Relaxed structures: CsKPbF6

Biaxial strain was applied to CsKPbF6 in the (0001) plane. Positive strain is tensile. The atoms and the rest of the lattice relaxed, so that the only stress is the imposed one.

CsKPbF6 (P3m1), relaxed in r2SCAN (our DFT code):
{"group": "P3m1", "cell": {"a": 6.26, "c": 4.831}, "sites": [["Cs", "1c", "2/3", "1/3", 0.7079], ["F", "3d", 0.1637, 0.3273, 0.7649], ["F", "3d", 0.3183, 0.1591, 0.2293], ["K", "1b", "1/3", "2/3", 0.3184], ["Pb", "1a", 0, 0, 0.9909]]}

CsKPbF6 (P3m1), relaxed in PBEsol+D3 (GPAW):
{"group": "P3m1", "cell": {"a": 6.204, "c": 4.799}, "sites": [["Cs", "1c", "2/3", "1/3", 0.7088], ["F", "3d", 0.166, 0.332, 0.7679], ["F", "3d", 0.3207, 0.1604, 0.2329], ["K", "1b", "1/3", "2/3", 0.2969], ["Pb", "1a", 0, 0, 0.9918]]}

CsKPbF6 (P3m1), relaxed in OFR2 (VASP):
{"group": "P3m1", "cell": {"a": 6.206, "c": 4.758}, "sites": [["Cs", "1c", "2/3", "1/3", 0.7119], ["F", "3d", 0.1672, 0.3343, 0.7645], ["F", "3d", 0.3225, 0.1613, 0.2339], ["K", "1b", "1/3", "2/3", 0.3027], ["Pb", "1a", 0, 0, 0.9902]]}

CsKPbF6 (P3m1), -1% biaxial strain in the (0001) plane, relaxed in r2SCAN (our DFT code):
{"group": "P3m1", "cell": {"a": 6.199, "c": 4.88}, "sites": [["Cs", "1c", "2/3", "1/3", 0.7062], ["F", "3d", 0.1645, 0.329, 0.7655], ["F", "3d", 0.3205, 0.1602, 0.2286], ["K", "1b", "1/3", "2/3", 0.3202], ["Pb", "1a", 0, 0, 0.9914]]}

CsKPbF6 (P3m1), -1% biaxial strain in the (0001) plane, relaxed in PBEsol (our DFT code):
{"group": "P3m1", "cell": {"a": 6.192, "c": 4.906}, "sites": [["Cs", "1c", "2/3", "1/3", 0.7055], ["F", "3d", 0.1648, 0.3296, 0.7656], ["F", "3d", 0.3231, 0.1615, 0.2275], ["K", "1b", "1/3", "2/3", 0.3227], ["Pb", "1a", 0, 0, 0.9924]]}

CsKPbF6 (P3m1), -1% biaxial strain in the (0001) plane, relaxed in PBEsol+D3 (GPAW):
{"group": "P3m1", "cell": {"a": 6.141, "c": 4.85}, "sites": [["Cs", "1c", "2/3", "1/3", 0.7067], ["F", "3d", 0.1669, 0.3338, 0.7686], ["F", "3d", 0.3231, 0.1616, 0.232], ["K", "1b", "1/3", "2/3", 0.2989], ["Pb", "1a", 0, 0, 0.9924]]}

CsKPbF6 (P3m1), -1% biaxial strain in the (0001) plane, relaxed in OFR2 (VASP):
{"group": "P3m1", "cell": {"a": 6.144, "c": 4.814}, "sites": [["Cs", "1c", "2/3", "1/3", 0.7096], ["F", "3d", 0.1678, 0.3357, 0.765], ["F", "3d", 0.3247, 0.1624, 0.2329], ["K", "1b", "1/3", "2/3", 0.3057], ["Pb", "1a", 0, 0, 0.991]]}

CsKPbF6 (P3m1), -2% biaxial strain in the (0001) plane, relaxed in r2SCAN (our DFT code):
{"group": "P3m1", "cell": {"a": 6.136, "c": 4.935}, "sites": [["Cs", "1c", "2/3", "1/3", 0.7037], ["F", "3d", 0.1653, 0.3306, 0.7662], ["F", "3d", 0.3226, 0.1613, 0.2278], ["K", "1b", "1/3", "2/3", 0.3223], ["Pb", "1a", 0, 0, 0.992]]}

CsKPbF6 (P3m1), -2% biaxial strain in the (0001) plane, relaxed in PBEsol (our DFT code):
{"group": "P3m1", "cell": {"a": 6.129, "c": 4.959}, "sites": [["Cs", "1c", "2/3", "1/3", 0.7033], ["F", "3d", 0.1656, 0.3313, 0.7663], ["F", "3d", 0.3251, 0.1626, 0.2269], ["K", "1b", "1/3", "2/3", 0.3241], ["Pb", "1a", 0, 0, 0.9929]]}

CsKPbF6 (P3m1), -2% biaxial strain in the (0001) plane, relaxed in PBEsol+D3 (GPAW):
{"group": "P3m1", "cell": {"a": 6.079, "c": 4.906}, "sites": [["Cs", "1c", "2/3", "1/3", 0.7042], ["F", "3d", 0.1678, 0.3355, 0.7694], ["F", "3d", 0.3252, 0.1626, 0.2311], ["K", "1b", "1/3", "2/3", 0.3015], ["Pb", "1a", 0, 0, 0.9929]]}

CsKPbF6 (P3m1), -2% biaxial strain in the (0001) plane, relaxed in OFR2 (VASP):
{"group": "P3m1", "cell": {"a": 6.081, "c": 4.868}, "sites": [["Cs", "1c", "2/3", "1/3", 0.7076], ["F", "3d", 0.1686, 0.3371, 0.7654], ["F", "3d", 0.327, 0.1635, 0.232], ["K", "1b", "1/3", "2/3", 0.3085], ["Pb", "1a", 0, 0, 0.9916]]}

CsKPbF6 (P3m1), -3% biaxial strain in the (0001) plane, relaxed in r2SCAN (our DFT code):
{"group": "P3m1", "cell": {"a": 6.073, "c": 4.992}, "sites": [["Cs", "1c", "2/3", "1/3", 0.7011], ["F", "3d", 0.1661, 0.3322, 0.767], ["F", "3d", 0.3248, 0.1624, 0.2269], ["K", "1b", "1/3", "2/3", 0.3246], ["Pb", "1a", 0, 0, 0.9926]]}

CsKPbF6 (P3m1), -3% biaxial strain in the (0001) plane, relaxed in PBEsol (our DFT code):
{"group": "P3m1", "cell": {"a": 6.067, "c": 5.016}, "sites": [["Cs", "1c", "2/3", "1/3", 0.7006], ["F", "3d", 0.1665, 0.3329, 0.7671], ["F", "3d", 0.3272, 0.1636, 0.2262], ["K", "1b", "1/3", "2/3", 0.326], ["Pb", "1a", 0, 0, 0.9935]]}

CsKPbF6 (P3m1), -3% biaxial strain in the (0001) plane, relaxed in PBEsol+D3 (GPAW):
{"group": "P3m1", "cell": {"a": 6.017, "c": 4.962}, "sites": [["Cs", "1c", "2/3", "1/3", 0.7013], ["F", "3d", 0.1687, 0.3373, 0.7704], ["F", "3d", 0.3275, 0.1637, 0.2301], ["K", "1b", "1/3", "2/3", 0.3039], ["Pb", "1a", 0, 0, 0.9934]]}

CsKPbF6 (P3m1), -3% biaxial strain in the (0001) plane, relaxed in OFR2 (VASP):
{"group": "P3m1", "cell": {"a": 6.019, "c": 4.919}, "sites": [["Cs", "1c", "2/3", "1/3", 0.7052], ["F", "3d", 0.1694, 0.3387, 0.766], ["F", "3d", 0.3293, 0.1647, 0.2312], ["K", "1b", "1/3", "2/3", 0.311], ["Pb", "1a", 0, 0, 0.9923]]}

CsKPbF6 (P3m1), -3% biaxial strain in the (0001) plane, other dimensions held, relaxed in r2SCAN (our DFT code):
{"group": "P3m1", "cell": {"a": 6.073, "c": 4.83}, "sites": [["Cs", "1c", "2/3", "1/3", 0.7084], ["F", "3d", 0.168, 0.3361, 0.765], ["F", "3d", 0.3244, 0.1622, 0.2325], ["K", "1b", "1/3", "2/3", 0.3086], ["Pb", "1a", 0, 0, 0.9905]]}

CsKPbF6 (P3m1), -3% biaxial strain in the (0001) plane, other dimensions held, relaxed in PBEsol (our DFT code):
{"group": "P3m1", "cell": {"a": 6.067, "c": 4.857}, "sites": [["Cs", "1c", "2/3", "1/3", 0.7073], ["F", "3d", 0.1683, 0.3366, 0.7652], ["F", "3d", 0.3272, 0.1636, 0.2316], ["K", "1b", "1/3", "2/3", 0.3106], ["Pb", "1a", 0, 0, 0.9918]]}

CsKPbF6 (P3m1), -3% biaxial strain in the (0001) plane, other dimensions held, relaxed in PBEsol+D3 (GPAW):
{"group": "P3m1", "cell": {"a": 6.017, "c": 4.8}, "sites": [["Cs", "1c", "2/3", "1/3", 0.7093], ["F", "3d", 0.1701, 0.3401, 0.7658], ["F", "3d", 0.3269, 0.1635, 0.2352], ["K", "1b", "1/3", "2/3", 0.2973], ["Pb", "1a", 0, 0, 0.9905]]}

CsKPbF6 (P3m1), -3% biaxial strain in the (0001) plane, other dimensions held, relaxed in OFR2 (VASP):
{"group": "P3m1", "cell": {"a": 6.019, "c": 4.759}, "sites": [["Cs", "1c", "2/3", "1/3", 0.7127], ["F", "3d", 0.1713, 0.3426, 0.7633], ["F", "3d", 0.3285, 0.1643, 0.2367], ["K", "1b", "1/3", "2/3", 0.2978], ["Pb", "1a", 0, 0, 0.9894]]}
